Relaxed surfaces of Be3ZnSe4 (P-43m)

Miller indices refer to the conventional cell with roughly a = 5.3 Å. A slab's termination, or an adsorbate's site, needn't be the most stable one. Unless it was free, the lattice is the bulk crystal's, which may come from another functional.

A (110) slab (9 Be, 12 Se and 3 Zn atoms), relaxed in r2SCAN+rVV10 with the first 8 atoms held:
24
Lattice="5.2767 0 0 0 7.4624 0 0 0 23.3564" pbc="T T F"
Se 1.382 3.731 10.701
Be 2.638 1.866 10.79
Be 2.638 5.597 10.79
Se 1.382 0 10.878
Be 0 0 12.655
Se 3.895 1.777 12.655
Zn 0 3.731 12.655
Se 3.895 5.685 12.655
Se 1.477 0 6.822
Se 1.237 3.731 7.003
Be 2.309 1.896 7.495
Be 2.309 5.566 7.495
Zn 0.08 0 8.803
Se 3.926 1.947 8.946
Be 0.012 3.731 8.874
Se 3.926 5.516 8.946
Se 1.405 0 14.436
Be 2.658 1.867 14.571
Se 1.385 3.731 14.626
Be 2.658 5.596 14.571
Be 4.913 3.731 15.919
Zn 4.931 0 16.006
Se 3.799 1.988 16.482
Se 3.799 5.475 16.482

A (100) slab (9 Be, 12 Se and 3 Zn atoms), relaxed in r2SCAN+rVV10:
24
Lattice="5.2767 0 0 0 5.2767 0 0 0 29.7701" pbc="T T F"
Be 2.638 0 8.102
Se 3.95 1.519 8.158
Se 1.327 3.757 8.158
Zn 0 0 9.543
Be 2.638 2.638 9.633
Se 1.37 1.367 10.992
Se 3.907 3.91 10.992
Be 2.638 0 12.249
Be 0 2.638 12.247
Se 3.893 1.385 13.504
Se 1.383 3.892 13.504
Zn 0 0 14.885
Be 2.638 2.638 14.885
Se 1.385 1.383 16.266
Se 3.892 3.893 16.266
Be 2.638 0 17.523
Be 0 2.638 17.521
Se 3.91 1.37 18.778
Se 1.367 3.907 18.778
Be 2.638 2.638 20.137
Zn 0 0 20.227
Se 1.519 1.327 21.612
Se 3.757 3.95 21.612
Be 0 2.638 21.668

A (210) slab (15 Be, 20 Se and 5 Zn atoms), relaxed in r2SCAN+rVV10 with the first 16 atoms held:
40
Lattice="5.2767 0 0 0 11.7991 0 0 0 26.919" pbc="T T F"
Se 3.895 4.214 11.128
Be 2.638 0 11.69
Be 0 5.9 11.69
Se 3.895 7.586 12.252
Se 1.382 1.742 12.363
Be 2.638 3.54 12.87
Zn 0 9.439 12.87
Se 1.382 5.338 13.376
Se 3.895 11.293 13.487
Be 0 1.18 14.049
Be 2.638 7.079 14.049
Se 3.895 2.866 14.611
Se 1.382 8.821 14.723
Zn 0 4.72 15.229
Be 2.638 10.619 15.229
Se 1.382 0.618 15.735
Se 1.138 11.328 7.586
Se 1.41 3.101 8.499
Be 2.192 1.119 8.604
Se 3.941 8.77 8.717
Be 2.367 10.111 8.754
Be 5.116 10.577 9.274
Be 2.288 4.646 9.729
Se 3.861 0.548 9.922
Se 1.228 6.484 9.891
Zn 0.076 2.436 10.405
Be 2.691 8.069 10.447
Se 1.396 10.05 10.957
Se 3.87 6.569 15.878
Be 2.625 2.342 16.44
Be 5.265 8.338 16.412
Se 3.84 9.916 16.989
Se 1.304 4.095 17.144
Zn 4.934 0.13 17.252
Be 2.521 5.973 17.612
Se 1.449 7.886 18.142
Se 3.727 1.825 18.315
Be 4.79 3.657 18.328
Zn 5.127 6.679 19.097
Se 3.601 5.095 19.475

A (331) slab (27 Be, 36 Se and 9 Zn atoms), relaxed in r2SCAN+rVV10 with the first 24 atoms held:
72
Lattice="7.4624 0 0 3.7312 16.2639 0 0 0 23.9988" pbc="T T F"
Se 7.462 15.489 10.602
Se 1.954 7.215 10.659
Se 5.508 7.215 10.659
Se 3.731 15.448 10.774
Be 1.866 0.428 10.976
Be 5.597 0.428 10.976
Be 3.731 8.56 10.976
Zn 7.462 8.56 10.976
Se 3.731 4.361 11.812
Se 5.508 12.351 11.87
Se 9.416 12.351 11.87
Se 7.462 4.321 11.984
Be 1.866 5.564 12.187
Be 5.597 5.564 12.187
Be 3.731 13.696 12.187
Zn 7.462 13.696 12.187
Se 3.731 9.497 13.023
Se 1.777 1.223 13.08
Se 5.685 1.223 13.08
Se 7.462 9.456 13.195
Zn 3.731 2.568 13.397
Be 7.462 2.568 13.397
Be 5.597 10.7 13.397
Be 9.328 10.7 13.397
Se 7.462 0.196 6.902
Se 5.719 8.003 6.924
Se 9.206 8.003 6.924
Se 7.462 16.185 7.009
Zn 3.731 8.953 7.642
Be 1.895 0.81 7.727
Be 5.567 0.81 7.727
Be 7.462 8.914 7.73
Se 7.462 5.193 8.042
Se 3.731 5.075 8.168
Se 5.689 13.163 8.158
Se 9.236 13.163 8.158
Zn 3.731 14.49 8.346
Be 1.871 6.295 8.368
Be 5.592 6.295 8.368
Be 7.462 14.418 8.41
Se 7.462 10.367 9.395
Se 1.957 2.088 9.523
Se 5.506 2.088 9.523
Be 3.731 3.457 9.592
Zn 7.462 3.48 9.584
Se 3.731 10.335 9.59
Be 5.594 11.597 9.608
Be 9.331 11.597 9.608
Se 1.795 6.442 14.317
Se 5.667 6.442 14.317
Se 3.731 14.717 14.283
Se 7.462 14.614 14.476
Be 7.462 7.747 14.66
Zn 3.731 7.819 14.722
Be 5.604 15.898 14.657
Be 9.32 15.898 14.657
Be 1.868 4.612 15.345
Be 5.595 4.612 15.345
Be 7.462 12.688 15.34
Zn 3.731 12.741 15.44
Se 7.462 3.553 15.567
Se 5.699 11.496 15.637
Se 9.226 11.496 15.637
Se 3.731 3.6 15.858
Be 3.731 1.506 16.511
Zn 7.462 1.429 16.606
Be 5.633 9.542 16.602
Be 9.292 9.542 16.602
Se 2.007 0.297 16.822
Se 5.455 0.297 16.822
Se 7.462 8.42 16.836
Se 3.731 8.624 17.058
